Relaxed surfaces of TeS2Li6 (P3112)

Miller indices refer to the conventional cell with roughly a = 7.3 Å, c = 10.3 Å. A slab's termination, or an adsorbate's site, needn't be the most stable one. Unless it was free, the lattice is the bulk crystal's, which may come from another functional.

A (0001) slab (18 Li, 6 S and 3 Te atoms), relaxed in r2SCAN:
27
Lattice="7.2824 0 0 -3.6412 6.3068 0 0 0 23.0001" pbc="T T F"
Li 4.603 1.39 7.376
Li 1.329 3.689 7.379
Li -2.299 5.375 7.377
Te 0.008 1.404 7.731
S 3.65 3.472 8.153
S -0.018 5.591 8.153
Li 2.4 5.54 8.84
Li 2.497 1.388 9.002
Li -1.249 3.552 9.002
Li 0.088 1.543 10.63
Li 3.714 3.382 10.609
Li -0.12 5.603 10.606
S 2.434 1.405 11.5
S -1.204 3.509 11.5
Te 2.451 5.62 11.5
Li 4.786 1.525 12.391
Li 1.151 3.401 12.395
Li -2.261 5.611 12.371
Li 2.45 1.468 13.998
Li -1.19 3.449 13.998
Li 2.356 5.616 14.16
S 4.832 1.425 14.847
S 1.192 3.496 14.847
Te -2.421 5.612 15.269
Li -0.136 1.628 15.623
Li 3.505 3.291 15.624
Li 0.218 5.614 15.621

A (2-1-11) slab (54 Li, 18 S and 9 Te atoms), relaxed in r2SCAN:
81
Lattice="12.6135 0 0 6.3068 10.9456 0 0 0 23.1122" pbc="T T F"
Li 11.624 7.537 7.231
Li 14.278 3.918 7.285
Li 7.945 0.537 7.358
Li 9.611 4.181 7.431
Li 16.316 7.83 7.447
Li 11.937 0.185 7.507
Li 3.289 0.526 7.45
Li 5.6 4.097 7.504
Li 7.691 7.722 7.596
Te 11.901 10.138 7.776
Te 11.909 2.823 7.866
Te 14.033 6.494 7.88
S 7.711 2.884 8.095
S 5.617 6.5 8.142
S 3.539 2.854 8.195
S 9.711 6.501 8.205
S 7.704 10.117 8.234
S 16.168 10.154 8.215
Li 5.622 1.729 8.789
Li 7.662 5.298 8.892
Li 9.804 1.572 9.045
Li 3.561 5.222 9.029
Li 5.641 8.919 8.989
Li 9.713 8.888 9.04
Li 14.133 8.987 9.002
Li 1.447 1.585 9.112
Li 11.8 5.321 9.061
Li 7.863 2.783 10.557
Li 5.448 6.438 10.608
Li 3.365 2.924 10.668
Li 11.932 2.855 10.744
Li 14.005 6.478 10.738
Li 9.903 6.575 10.685
Li 11.913 9.965 10.669
Li 7.821 10.208 10.695
Li 16.041 10.213 10.682
Te 5.605 1.603 11.475
S 9.851 1.638 11.546
S 14.006 8.894 11.534
S 1.392 1.663 11.578
S 3.429 5.278 11.556
Te 7.705 5.278 11.556
S 11.925 5.278 11.556
S 9.851 8.919 11.566
Te 5.605 8.953 11.637
Li 3.428 0.343 12.43
Li 7.821 0.348 12.418
Li 11.913 0.591 12.443
Li 9.903 3.982 12.427
Li 14.005 4.079 12.374
Li 15.978 7.632 12.444
Li 11.932 7.701 12.368
Li 5.448 4.118 12.504
Li 7.863 7.773 12.555
Li 14.061 8.972 14.001
Li 1.52 1.569 14.11
Li 5.641 1.637 14.123
Li 9.713 1.668 14.072
Li 11.8 5.235 14.051
Li 3.561 5.334 14.083
Li 9.804 8.985 14.067
Li 7.662 5.259 14.22
Li 5.622 8.827 14.324
S 3.554 0.402 14.897
S 7.704 0.439 14.879
S 9.711 4.056 14.907
S 16.153 7.702 14.917
S 5.617 4.056 14.97
S 7.711 7.673 15.017
Te 14.033 4.062 15.233
Te 11.909 7.733 15.246
Te 11.901 0.418 15.336
Li 7.691 2.834 15.516
Li 5.6 6.459 15.608
Li 11.937 10.371 15.605
Li 3.703 2.726 15.665
Li 9.611 6.376 15.681
Li 15.903 10.031 15.662
Li 14.278 6.639 15.827
Li 7.945 10.019 15.754
Li 11.624 3.02 15.881

A (2-1-12) slab (72 Li, 24 S and 12 Te atoms), relaxed in r2SCAN:
108
Lattice="12.6135 0 0 0 12.6325 0 0 0 26.4556" pbc="T T F"
Li 1.665 3.425 7.172
Te 11.895 2.064 7.448
Li 9.601 3.653 7.423
Li 5.612 3.658 7.544
S 3.609 2.273 7.913
S 7.653 2.334 7.883
Li 5.64 1.122 8.182
Li 11.619 6.87 8.181
Li 9.601 0.983 8.29
Li 1.621 0.983 8.352
Te 1.415 5.716 8.518
Li 3.709 7.112 8.488
Li 7.69 6.971 8.594
S 9.708 5.637 8.858
S 5.627 5.707 8.869
Li 3.576 4.228 9.315
Li 11.802 4.2 9.25
Li 7.669 4.311 9.267
Te 11.896 9.208 9.426
Li 1.646 10.503 9.41
Li 5.634 10.196 9.51
Li 9.577 10.498 9.48
S 3.561 9.096 9.893
S 7.697 9.059 9.902
Li 11.9 1.432 10.151
Li 7.803 1.463 10.152
Li 3.459 1.567 10.233
Li 5.643 7.68 10.326
Li 9.71 7.651 10.314
Li 1.519 7.754 10.306
S 1.467 0.032 10.593
S 9.768 0.027 10.638
Te 5.618 12.602 10.664
Li 11.907 11.457 10.975
Li 1.396 4.916 11.248
Li 5.458 4.893 11.193
Li 9.901 4.988 11.23
Li 3.487 11.137 11.294
Li 7.779 11.147 11.352
S 11.906 3.523 11.665
S 3.454 3.552 11.775
Te 7.707 3.52 11.862
Li 1.386 2.193 12.01
Li 11.906 8.282 12.143
Li 9.914 2.022 12.195
Li 3.435 8.484 12.273
Li 7.808 8.476 12.282
Li 5.447 2.136 12.407
S 1.4 7.009 12.7
S 9.841 7.026 12.74
Te 5.598 7.002 12.914
Li 1.572 11.932 13.004
Li 11.934 5.655 13.091
Li 9.645 12.051 13.183
Li 3.338 5.53 13.273
Li 5.627 11.926 13.365
Li 7.879 5.649 13.452
Te 11.905 10.579 13.541
S 3.535 10.556 13.715
S 7.707 10.572 13.755
Li 11.754 2.813 14.048
Li 1.502 9.105 14.173
Li 9.742 9.097 14.183
Li 3.607 2.927 14.261
Li 5.6 9.299 14.312
Li 7.693 2.756 14.445
Te 1.4 1.428 14.594
S 9.761 1.397 14.681
S 5.599 1.425 14.791
Li 1.473 6.434 15.103
Li 7.702 0.033 15.208
Li 9.793 6.444 15.162
Li 3.594 12.593 15.226
Li 11.765 0.056 15.262
Li 5.6 6.124 15.481
S 3.461 4.921 15.818
Te 11.925 4.979 15.792
S 7.774 4.916 15.863
Li 7.826 9.827 16.15
Li 3.403 9.93 16.141
Li 11.949 9.901 16.129
Li 9.766 3.382 16.222
Li 1.496 3.486 16.304
Li 5.593 3.516 16.304
S 1.39 8.522 16.554
S 9.867 8.485 16.563
Li 11.941 7.385 16.945
Li 3.27 7.083 16.976
Li 7.953 7.078 17.045
Te 5.589 8.373 17.03
Li 9.883 0.721 17.141
Li 1.362 0.637 17.188
Li 5.495 0.749 17.205
S 3.401 11.944 17.598
S 11.934 11.874 17.587
Li 1.383 10.61 17.862
Te 7.722 11.865 17.937
Li 10.016 10.469 17.968
Li 7.927 3.966 18.104
Li 3.295 3.965 18.166
Li 11.947 3.827 18.274
Li 5.312 10.711 18.274
S 9.916 2.675 18.543
S 1.346 2.614 18.572
Li 11.919 1.29 18.912
Li 3.295 1.295 19.032
Te 5.589 2.885 19.008
Li 7.972 1.524 19.284

A (0001) slab (36 Li, 12 S and 6 Te atoms), relaxed in r2SCAN with the first 36 atoms held:
54
Lattice="7.2824 0 0 -3.6412 6.3068 0 0 0 33.3222" pbc="T T F"
Li 3.715 3.376 10.596
Li -0.088 5.61 10.571
Li 0.104 1.568 10.749
S 2.477 1.43 11.5
S -1.192 3.516 11.5
Te 2.437 5.611 11.5
Li -2.232 5.613 12.252
Li 4.781 1.529 12.404
Li 1.173 3.426 12.429
Li 2.501 1.529 14.037
Li -1.173 3.426 14.011
Li 2.232 5.613 14.189
S 4.805 1.43 14.941
S 1.192 3.516 14.941
Te -2.437 5.611 14.941
Li -0.104 1.568 15.692
Li 3.568 3.376 15.845
Li 0.088 5.61 15.87
Li 4.708 1.402 17.477
Li 1.261 3.578 17.452
Li -2.335 5.433 17.63
Te 0 1.391 18.381
S 3.641 3.447 18.381
S 0 5.581 18.381
Li 2.335 5.433 19.133
Li 2.575 1.402 19.286
Li -1.261 3.578 19.311
Li 3.715 3.376 20.918
Li -0.088 5.61 20.893
Li 0.104 1.568 21.071
S 2.477 1.43 21.822
S -1.192 3.516 21.822
Te 2.437 5.611 21.822
Li -2.232 5.613 22.574
Li 4.781 1.529 22.726
Li 1.173 3.426 22.752
Li 4.614 1.394 7.362
Li 1.333 3.687 7.358
Li -2.297 5.38 7.361
Te 0.016 1.405 7.745
S 3.656 3.478 8.142
S -0.014 5.594 8.132
Li 2.401 5.545 8.835
Li 2.495 1.401 8.99
Li -1.235 3.543 8.993
Li 2.461 1.46 24.332
Li -1.191 3.466 24.329
Li 2.361 5.613 24.487
S 4.84 1.427 25.181
S 1.196 3.498 25.19
Te -2.416 5.618 25.577
Li -0.13 1.627 25.961
Li 3.515 3.298 25.96
Li 0.219 5.618 25.964
